Relaxed surfaces of In2CdGeN4 (I-42m)

Miller indices refer to the conventional cell with roughly a = 4.9 Å, c = 9.7 Å. A slab's termination, or an adsorbate's site, needn't be the most stable one. Unless it was free, the lattice is the bulk crystal's, which may come from another functional.

A (102) slab (7 Cd, 7 Ge, 14 In and 28 N atoms), relaxed in r2SCAN:
56
Lattice="4.9698 0 0 0 13.5926 0 0 0 24.8777" pbc="T T F"
N 3.602 1.736 7.12
N 3.958 5.252 7.231
N 3.945 8.284 7.441
N 3.532 11.761 7.445
Cd 4.769 13.556 7.412
In 4.771 3.362 7.502
In 4.815 10.175 7.585
Ge 4.785 6.729 7.697
N 1.155 6.735 8.942
In 2.52 1.553 8.96
Cd 2.492 4.932 8.996
In 2.489 8.397 9.043
N 1.439 10.236 8.976
Ge 2.519 11.784 8.981
N 1.418 13.289 9.04
N 1.123 3.188 9.217
N 3.57 11.744 10.564
N 3.912 1.63 10.674
In 0.032 13.367 10.709
Ge 0.033 3.14 10.755
N 3.93 4.684 10.797
In 0.032 6.539 10.821
Cd 0.018 9.986 10.77
N 3.599 8.172 10.901
N 1.092 3.123 12.297
Cd 2.519 1.345 12.439
In 2.527 4.71 12.441
N 1.469 6.604 12.399
Ge 2.531 8.141 12.439
In 2.527 11.572 12.436
N 1.469 9.678 12.478
N 1.092 13.16 12.581
N 3.599 8.11 13.976
Cd 0.018 6.296 14.108
In 0.032 9.744 14.056
N 3.93 11.599 14.081
Ge 0.033 13.143 14.122
N 3.912 1.06 14.203
In 0.032 2.915 14.169
N 3.57 4.538 14.314
N 1.123 13.095 15.661
N 1.418 2.993 15.838
In 2.489 7.886 15.835
In 2.52 1.137 15.918
Ge 2.519 4.498 15.897
N 1.439 6.047 15.902
N 1.155 9.548 15.936
Cd 2.492 11.351 15.882
Ge 4.785 9.554 17.181
In 4.815 6.107 17.293
N 3.532 4.522 17.433
N 3.945 7.999 17.437
In 4.771 12.921 17.376
Cd 4.769 2.727 17.466
N 3.958 11.031 17.647
N 3.602 0.954 17.758

A (001) slab (3 Cd, 3 Ge, 6 In and 12 N atoms), relaxed in r2SCAN with the first 8 atoms held:
24
Lattice="4.9698 0 0 0 4.9698 0 0 0 27.1941" pbc="T T F"
Ge 0 0 11.826
Cd 2.485 2.485 11.826
N 1.072 1.072 12.919
N 3.897 3.897 12.919
In 2.485 0 14.144
In 0 2.485 14.144
N 3.557 1.412 15.368
N 1.412 3.557 15.368
Cd 0 0 7.13
Ge 2.485 2.485 7.097
N 1.418 1.418 8.265
N 3.552 3.552 8.265
In 2.485 0 9.509
In 0 2.485 9.509
N 3.896 1.074 10.73
N 1.074 3.896 10.73
Cd 0 0 16.47
Ge 2.485 2.485 16.458
N 1.438 1.438 17.58
N 3.531 3.531 17.58
In 2.485 0 18.806
In 0 2.485 18.806
N 4.519 0.451 19.739
N 0.451 4.519 19.739

A (103) slab (8 Cd, 8 Ge, 16 In and 32 N atoms), relaxed in r2SCAN with the first 26 atoms held:
64
Lattice="9.1235 0 0 2.7072 9.5638 0 0 0 24.8779" pbc="T T F"
In 2.857 4.356 10.471
In 4.21 9.138 10.471
N 3.386 0.509 10.944
N 4.74 5.291 10.944
Cd 6.065 3.448 11.127
Cd 7.418 8.23 11.127
N 8.159 4.323 11.309
N 9.513 9.105 11.309
In 9.273 2.54 11.783
In 10.626 7.322 11.783
N 2.218 3.069 12.077
N 3.571 7.851 12.077
Ge 3.357 1.632 12.439
Ge 4.711 6.414 12.439
N 5.081 2.259 12.801
N 6.435 7.041 12.801
In 6.566 0.724 13.095
In 7.919 5.506 13.095
N 8.449 1.659 13.569
N 9.802 6.441 13.569
Cd 2.004 4.598 13.751
Cd 3.357 9.38 13.751
N 2.745 0.691 13.934
N 4.098 5.473 13.934
In 5.212 3.69 14.407
In 6.566 8.472 14.407
N 6.72 9.48 7.547
Ge 4.924 9.355 7.592
In 6.752 3.549 7.926
N 4.248 4.041 7.855
In 8.24 8.128 8.064
Cd 0.718 2.167 8.305
N 8.834 4.049 8.284
N 10.123 8.977 8.259
Cd 2.291 7.276 8.614
N 4.421 7.899 8.636
N 3.592 3.362 8.655
In 5.527 6.025 8.997
In 4.312 1.332 9.138
N 6.304 1.946 9.444
N 7.625 6.641 9.433
Ge 8.797 5.182 9.743
Ge 7.404 0.477 9.774
N 10.515 5.878 10.118
N 9.137 1.079 10.175
N 8.622 9.003 14.723
N 7.269 4.23 14.754
Ge 8.416 2.777 15.119
Ge 9.766 7.567 15.114
N 2.395 8.197 15.429
N 1.07 3.381 15.489
In 2.76 2.003 15.727
In 3.833 6.606 15.806
Cd 5.688 1.143 16.279
Cd 7.281 5.875 16.312
N 5.743 7.493 16.256
N 7.729 1.858 16.573
N 9.259 6.615 16.594
In 9.072 0.29 16.741
In 1.576 5.102 16.739
N 1.96 0.579 17.19
Ge 6.062 9.007 17.346
N 6.569 4.429 18.555
N 6.376 3.864 19.47

A (001) slab (9 Cd, 9 Ge, 18 In and 36 N atoms), relaxed in r2SCAN with the first 24 atoms held:
72
Lattice="7.0284 0 0 3.5142 10.5425 0 0 0 27.1941" pbc="T T F"
Ge 0 0 11.826
Cd 3.514 0 11.826
Ge 3.514 3.514 11.826
Cd 7.028 3.514 11.826
Cd 3.514 7.028 11.826
Ge 7.028 7.028 11.826
N 1.517 0 12.919
N 5.512 0 12.919
N 1.997 3.514 12.919
N 5.031 3.514 12.919
N 5.512 7.028 12.919
N 8.545 7.028 12.919
In 1.757 1.757 14.144
In 5.271 1.757 14.144
In 1.757 5.271 14.144
In 5.271 5.271 14.144
In 5.271 8.785 14.144
In 8.785 8.785 14.144
N 3.514 1.517 15.368
N 7.028 1.997 15.368
N 7.028 5.031 15.368
N 3.514 5.512 15.368
N 3.514 8.545 15.368
N 7.028 9.026 15.368
Cd 7.028 0.771 7.078
Cd 7.029 6.257 7.078
Ge 3.514 0.52 7.208
Cd 3.514 3.514 7.218
Ge 7.028 3.514 7.16
Ge 3.514 6.508 7.208
N 1.972 0.032 8.17
N 5.057 0.032 8.17
N 5.057 6.996 8.17
N 9 6.996 8.17
N 1.526 3.514 8.349
N 5.502 3.514 8.349
In 5.271 8.785 9.411
In 8.785 8.785 9.41
In 1.755 1.755 9.555
In 5.273 1.755 9.555
In 5.273 5.274 9.555
In 8.784 5.273 9.555
N 7.028 1.519 10.746
N 3.514 1.987 10.745
N 3.514 5.042 10.745
N 7.028 5.51 10.746
N 7.028 8.54 10.676
N 3.514 9.031 10.676
Cd 7.027 0.026 16.448
Cd 7.03 7.003 16.448
Ge 3.514 0.03 16.48
Cd 3.514 3.514 16.491
Ge 7.028 3.514 16.451
Ge 3.514 6.999 16.48
N 1.53 3.514 17.487
N 5.498 3.514 17.487
N 2.01 0.056 17.604
N 5.018 0.055 17.606
N 5.018 6.973 17.604
N 9.039 6.973 17.606
In 5.271 8.785 18.669
In 8.785 8.785 18.674
In 1.476 1.815 18.887
In 5.55 1.815 18.888
In 5.552 5.214 18.887
In 8.507 5.214 18.888
N 3.514 2.917 19.585
N 3.515 4.112 19.585
N 7.026 8.065 19.926
N 3.516 9.506 19.926
N 7.032 0.053 20.407
N 7.025 6.976 20.407
